Relaxed structures from a DFT study of interstitial O near the interface of amorphous HfO2 on amorphous SiO2

They can include metastable forms and reference structures, such as a clean host or a free molecule. Learned potentials proposed many of the starting structures, and made any amorphous part.

A periodic cell (Hf80O301Si70, charge -2), relaxed in HSE06:
451
Lattice="11 11 0 -11 11 0 0 0 24.3671" pbc="T T T"
O -3.99 14.648 0.041
Hf -2.999 7.36 0.111
Si 8.186 13.388 0.083
Si -3.01 13.349 0.156
Hf -3.183 18.336 0.221
Hf -7.821 10.778 0.275
O 0.667 8.969 0.464
O 1.125 14.409 0.5
O 0.748 19.669 0.471
O 1.167 3.337 0.632
O 7.318 12.114 0.565
Hf -6.728 7.663 0.881
O -3.932 12.206 0.925
O -1.704 13.817 1.026
O -1.632 2.869 1.122
Hf 4.232 7.671 1.126
Hf -0.478 15.718 1.102
Hf -0.383 4.742 1.199
O -4.812 7.993 1.21
O 4.911 9.892 1.218
Hf -0.302 21.274 1.188
O -9.562 11.316 1.295
O -2.306 5.774 1.41
O 6.146 7.46 1.417
O -2.337 16.805 1.414
O -2.127 19.823 1.382
O -2.11 8.573 1.499
Hf 7.175 10.293 1.491
Hf 0.095 10.589 1.51
O 2.131 11.14 1.473
Hf -3.63 10.06 1.565
O 4.257 12.29 1.671
O -7.708 9.305 1.86
O -7.1 11.852 1.899
O -1.863 11.103 1.999
Hf 2.353 13.26 1.961
O 9.149 11.225 2.075
Hf -8.793 13.156 2.125
O 0.601 16.944 2.261
O 0.574 5.97 2.431
O 3.34 6.472 2.537
O -6.777 14.276 2.466
O 3.379 17.786 2.454
O 3.06 8.845 2.554
O 4.058 14.595 2.572
O 0.273 12.405 2.729
Hf -5.319 12.886 2.659
O -5.194 10.759 2.888
O -3.609 13.96 2.915
O 7.395 14.03 2.903
O 0.115 20.143 2.91
O 0.214 9.11 3.007
Hf 3.833 10.622 2.977
O 5.98 11.248 3.006
Hf 5.566 13.254 3.021
O 0.287 1.778 3.106
Hf -1.701 1.957 3.144
Hf -3.096 5.004 3.137
Hf -1.694 12.912 3.056
Hf -3.195 15.946 3.123
O -1.226 15.168 3.155
Hf 1.553 18.687 3.203
O -1.187 4.199 3.289
O 7.433 9.334 3.33
O 1.477 14.529 3.348
O 1.853 3.712 3.435
O -3.379 9.257 3.445
Hf -1.78 19.415 3.425
Hf 1.701 7.664 3.463
Hf -1.609 8.305 3.478
Hf -7.351 10.461 3.515
O -5.035 5.501 3.578
O -5.107 16.386 3.625
Hf 3.855 4.903 3.656
Hf 3.951 16.259 3.725
O 2.779 12.236 3.804
O -8.439 12.056 3.981
O -2.785 17.745 4.148
O -2.747 6.706 4.229
Hf 0.352 16.025 4.272
Hf 0.387 5.031 4.423
O -2.767 11.657 4.356
O 8.221 11.693 4.412
O -0.176 18.161 4.381
O -8.308 8.807 4.465
O -0.162 7.082 4.568
O -5.546 12.628 4.636
O 2.135 17.073 4.589
O 2.184 5.981 4.762
O 4.511 10.061 4.796
Hf -4.379 10.26 4.864
Hf 6.544 10.314 4.851
O 5.472 12.83 4.918
Hf 1.27 13.055 4.933
Hf 1.129 2.014 5.074
O -0.914 13.384 5.057
O 2.18 8.667 5.172
O -6.388 10.238 5.232
O -0.997 2.392 5.254
O 3.847 14.96 5.326
O -3.339 15.469 5.327
O -1.721 20.121 5.339
O -3.391 4.468 5.405
O -4.87 8.301 5.428
O 6.158 8.321 5.443
O -1.543 9.083 5.401
O -7.042 14.898 5.44
Hf -4.41 6.352 5.546
O 0.365 11.242 5.479
Hf -4.461 17.366 5.466
O 4.513 17.383 5.537
O 4.513 6.374 5.625
O -10.704 11.219 5.757
O 1.251 14.95 5.776
O 1.3 3.875 5.88
Hf -1.672 11.337 6.028
O -0.845 16.341 5.965
Hf 4.127 8.44 6.137
Hf 9.195 11.381 6.114
O -0.824 5.3 6.153
Hf -6.889 8.423 6.151
Hf -1.172 18.334 6.223
Hf -6.498 13.162 6.331
Hf -1.116 7.319 6.402
Hf 4.401 13.356 6.521
Hf -1.929 14.644 6.452
Hf -2 3.664 6.568
Hf 2.702 16.175 6.614
Hf 2.82 5.211 6.657
Hf 1.125 9.823 6.663
O -3.611 10.654 6.683
O 7.296 10.707 6.698
O -8.508 12.646 6.668
O 2.412 12.745 6.652
O -3.006 6.791 7.034
O -3.015 17.754 6.995
O -2.505 12.822 7.108
O 0.44 19.085 7.143
O 3 9.845 7.227
O 8.374 12.868 7.193
O 0.525 7.979 7.328
Hf 0.821 21.121 7.308
O -8.226 9.745 7.388
O 3.128 18.055 7.429
O 4.937 11.614 7.48
O 3.219 7.054 7.565
O -1.031 10.242 7.64
O -6.04 11.557 7.555
O -4.987 13.836 7.575
O 5.944 13.959 7.734
O 9.806 10.371 7.815
O -5.921 8.756 7.907
O 5.132 8.768 7.902
O 3.485 3.697 8.008
O 0.059 14.033 8.002
O 3.463 14.805 7.956
O 1.205 16.585 8.007
O 0.028 3.032 8.079
O 1.321 5.479 8.105
O -5.228 5.816 8.215
Hf -4.109 11.934 8.213
Hf 6.782 12.028 8.239
O 5.707 5.727 8.316
O 1.146 11.093 8.35
O -2.139 15.313 8.338
Hf 1.865 2.3 8.525
O -2.224 4.255 8.509
Hf 1.66 12.989 8.638
O -10.08 11.5 8.765
Hf 1.69 18.465 8.806
Hf -3.26 6.032 8.942
Hf 4.038 10.412 8.914
Hf -3.234 17.018 8.91
Hf 1.764 7.349 8.996
Hf -6.942 10.383 8.963
Hf -0.197 4.647 9.233
O -1.254 6.541 9.172
Hf -5.778 14.889 9.193
Hf -0.169 15.644 9.169
Hf 4.867 7.412 9.316
Hf 5.083 15.08 9.312
O -1.25 17.512 9.263
Hf -6.08 7.42 9.386
Hf -0.602 10.619 9.506
O -7.622 12.318 9.532
O 3.399 12.346 9.508
O 3.19 8.675 9.627
O -4.857 10.436 9.571
O 6.111 10.496 9.577
O -2.493 12.056 9.628
O 0.43 19.974 9.579
O -7.799 8.544 9.686
O 8.443 12.16 9.679
O -4.041 7.62 9.84
O 6.936 7.601 9.796
O 0.493 8.864 9.808
Hf 10.099 10.866 9.78
O 3.409 6.14 10.041
O 3.771 16.864 9.987
O -4.981 13.146 10.074
O 5.974 13.237 10.143
O -3.998 15.525 10.148
O 1.395 3.534 10.328
O -4.117 4.658 10.251
O 1.432 14.66 10.269
O 0.311 12.199 10.382
O 1.063 17.337 10.491
O 0.874 6.17 10.569
O -1.884 9.313 10.6
O 9.066 9.303 10.649
Hf -2.975 13.798 10.589
Hf 7.972 13.943 10.609
O -1.144 14.661 10.828
O -1.161 3.735 10.912
Hf -0.671 7.617 10.919
O -6.959 14.74 10.934
Hf -0.604 18.695 10.872
Hf -3.87 9.396 10.96
Hf 7.05 9.367 10.951
O 4.007 14.699 11.088
O -0.176 0.931 11.23
O -5.848 8.408 11.316
O 5.128 8.371 11.273
O 3.933 10.648 11.307
O -7.065 10.661 11.294
Hf -6.8 12.744 11.414
Hf 4.278 12.71 11.411
Hf 2.536 5.08 11.461
Hf 2.582 16.114 11.452
Hf 0.34 13.629 11.753
Hf 0.264 2.668 11.92
O -2.113 6.614 11.923
O -1.997 17.642 11.919
Si 4.187 9.333 12.195
Si -6.795 9.371 12.225
O -3.68 10.872 12.218
O 7.311 10.871 12.177
O 2.403 12.914 12.296
O -8.599 12.973 12.407
O -3.07 13.373 12.467
O 7.906 13.411 12.466
O 0.304 7.875 12.592
O 0.341 18.96 12.564
O -5.537 12.63 12.912
O 0.992 15.289 12.946
O 0.94 4.432 13.005
O 3.486 5.881 13.003
O -3.76 8.238 12.986
O 7.254 8.195 12.964
O 2.922 8.671 12.962
O -8.062 8.753 13.019
O 5.472 12.594 12.969
Si -3.995 12.185 13.081
Si 7.028 12.178 13.069
O 3.411 16.926 13.078
Si -2.663 7.061 13.342
Si -2.599 18.066 13.324
O 5.197 9.72 13.438
O -5.81 9.794 13.473
O 0.261 12.722 13.539
Si 1.823 12.397 13.739
O 0.343 2.02 13.827
O 2.063 10.848 13.921
O -9.203 10.852 13.909
Si -9.17 12.439 13.87
Si 0.009 7.652 14.141
Si -4.853 8.695 14.148
Si 6.171 8.655 14.141
Si 0.052 18.623 14.099
O -3.355 5.864 14.163
O -1.377 15.144 14.22
O -3.28 16.874 14.168
O -1.598 7.812 14.313
Si 2.305 9.334 14.32
O -1.546 18.81 14.313
Si 4.328 6.032 14.35
O -5.667 7.339 14.388
O 5.37 7.293 14.427
Si -8.747 9.396 14.353
Si 0.208 15.562 14.377
Si 4.302 17.07 14.403
O -1.373 4.235 14.489
Si 0.227 4.644 14.48
O -3.579 11.917 14.622
O 7.493 11.884 14.591
O -5.914 15.611 14.585
O 5.037 15.635 14.632
O 0.417 17.138 14.58
O 0.394 6.221 14.739
O 0.93 8.732 14.902
O 2.649 13.189 14.86
O -8.141 12.971 14.972
O 0.981 19.616 14.952
Si -2.585 15.763 15.121
Si -2.676 4.86 15.24
O -3.97 9.373 15.318
O 7.088 9.353 15.281
O 3.384 9.261 15.515
O -7.695 9.465 15.575
O 3.427 6.258 15.691
Si 7.769 10.795 15.724
O -3.822 3.837 15.798
O 0.838 3.982 15.816
Si -3.402 10.844 15.79
O -3.766 14.837 15.752
O 0.657 14.863 15.76
O 3.544 17.351 15.828
Si -5.38 14.932 15.956
Si 5.552 14.87 15.969
O 9.354 10.836 16.132
O 4.863 13.409 16.192
Si 3.302 12.987 16.322
O -5.983 13.463 16.268
O -1.88 10.876 16.362
Si -7.503 12.96 16.448
O -1.804 16.41 16.376
O -2.128 5.758 16.471
O 0.468 1.484 16.653
O 2.986 11.492 16.811
O 0.21 12.454 16.832
Si 3.367 9.946 16.972
Si 1.015 2.981 17.055
Si -7.637 9.93 17.111
O 7.029 11.198 17.09
O -4.316 11.254 17.054
Si 0.824 13.955 17.08
Si 4.106 6.178 17.159
O -7.688 11.531 17.158
O -5.956 15.844 17.187
Si 4.348 17.191 17.233
Si 10.201 11.658 17.256
O 2.425 13.901 17.34
O 4.995 15.7 17.26
O 2.603 2.953 17.358
O -5.335 7.123 17.371
O 5.136 7.391 17.46
Si -1.057 11.688 17.504
O 4.809 9.981 17.598
O -6.219 9.553 17.733
O 2.411 9.073 17.925
Si -2.142 16.746 17.91
O -3.53 17.504 17.929
O -1.703 1.801 17.983
O -8.676 9.101 18.03
Si -2.033 5.77 18.074
Si -4.869 10.268 18.184
Si 6.222 10.347 18.176
O -1.941 12.861 18.214
O 2.953 6.416 18.268
O 0.265 3.426 18.421
O 0.085 14.504 18.423
O 3.341 17.611 18.413
O -0.23 21.658 18.402
Si 6.35 7.447 18.528
O -3.878 9.024 18.465
O -0.974 17.665 18.493
O -2.216 4.261 18.572
O -0.686 6.488 18.581
O 6.938 8.948 18.566
Si -4.448 7.52 18.661
O -0.621 10.702 18.714
O -3.21 6.553 18.785
O -2.346 15.399 18.766
Si -1.239 3.048 18.902
Si 2.602 7.853 18.977
Si -1.385 14.148 19.038
Si 2.598 18.891 19.088
O -5.109 11.102 19.526
O 6.077 11.229 19.505
O 1.223 18.332 19.636
O 1.249 7.693 19.773
O 8.698 10.977 19.828
Si -0.356 18.262 19.848
Si -0.27 7.26 19.941
Si 10.161 10.333 19.871
O 5.905 6.92 19.993
O -5.228 7.331 20.049
O 3.732 8.285 20.05
O -0.912 19.753 20.115
O -1.095 8.627 20.227
Si -1.128 10.235 20.189
O -7.525 8.472 20.335
O -1.354 2.808 20.499
O -2.649 10.698 20.451
Si 7.303 11.304 20.544
O -1.406 13.877 20.643
Si -4.053 11.438 20.688
O -3.851 13.023 20.723
O 0.022 0.045 21.044
Si 4.716 7.407 20.993
Si -6.361 7.664 21.133
O 7.275 12.806 21.084
O -0.74 17.302 21.091
O -0.422 6.265 21.207
O -0.22 10.935 21.336
Si -2.568 2.813 21.571
O 3.869 6.176 21.596
O 7.203 10.154 21.64
Si -2.731 13.802 21.584
O 3.939 17.328 21.691
O -3.277 4.243 21.798
O -3.343 15.239 21.929
O 5.343 8.339 22.146
O -4.719 10.986 22.07
O -5.627 8.52 22.303
O 1.009 13.047 22.442
O 0.868 18.637 22.483
O 0.96 1.923 22.648
Si -10.589 11.389 22.569
O 5.176 15.236 22.646
Si -0.24 6.767 22.749
O 1.112 7.716 22.662
Si 6.107 9.657 22.686
Si 0.488 11.506 22.671
O 2.554 15.269 22.731
Si -0.527 17.735 22.651
O -5.915 15.232 22.794
O 2.523 4.167 22.853
Si 3.794 5.217 22.917
O -9.307 10.334 22.939
O 1.808 10.476 22.901
O 5.059 10.848 22.936
Si 3.893 16.203 22.86
O -2.057 2.27 23.005
Si -4.29 4.573 23.035
O -2.511 13.01 22.997
Si -4.939 9.77 23.077
Si -4.383 15.591 23.128
O -1.55 7.566 23.184
O -1.736 18.593 23.21
Si 1.883 13.985 23.448
O -4.205 17.127 23.426
O -4.14 6.099 23.455
Si 1.533 19.703 23.454
Si 1.917 2.859 23.585
Si 1.636 8.923 23.588
O 10.352 10.967 23.682
O -0.32 16.476 23.658
O -0.1 5.542 23.805
O -7.893 8.608 23.796
O -3.562 9.383 23.845
O 6.966 9.269 24.015
O 3.186 8.882 24.062
O -0.291 11.41 24.052
O 2.984 13.004 24.112
O 3.817 6.144 24.22
O -7.981 12.838 24.197
O -5.894 10.28 24.275
Hf 3.684 11.023 24.306
O 7.118 14.613 24.287
O 3.975 16.965 24.271
